Relaxed crystal structures

Na3SbTe4 (P-43m), relaxed in r2SCAN+rVV10:
{"group": "P-43m", "cell": {"a": 7.539}, "sites": [["Sb", "1a", 0, 0, 0], ["Na", "3d", 0.5, 0, 0], ["Te", "4e", 0.2084, 0.2084, 0.2084]]}

Cs4Na5Sb3 (P-43m), relaxed in r2SCAN+rVV10:
{"group": "P-43m", "cell": {"a": 7.92}, "sites": [["Sb", "3c", 0, 0.5, 0.5], ["Na", "1b", 0.5, 0.5, 0.5], ["Na", "4e", 0.2858, 0.2858, 0.2858], ["Cs", "4e", 0.8003, 0.8003, 0.8003]]}

Na3SbSe4 (P-43m), relaxed in r2SCAN+rVV10:
{"group": "P-43m", "cell": {"a": 6.366}, "sites": [["Sb", "1a", 0, 0, 0], ["Na", "3c", 0, 0.5, 0.5], ["Se", "4e", 0.2253, 0.2253, 0.2253]]}

Na6SbOI (F-43m), relaxed in r2SCAN+rVV10:
{"group": "F-43m", "cell": {"a": 9.634}, "sites": [["O", "4a", 0, 0, 0], ["Na", "24f", 0.2285, 0, 0], ["Sb", "4c", 0.25, 0.25, 0.25], ["I", "4d", 0.75, 0.75, 0.75]]}

Na6SbSI (F-43m), relaxed in r2SCAN+rVV10:
{"group": "F-43m", "cell": {"a": 10.146}, "sites": [["S", "4a", 0, 0, 0], ["Na", "24f", 0.2506, 0, 0], ["Sb", "4c", 0.25, 0.25, 0.25], ["I", "4d", 0.75, 0.75, 0.75]]}
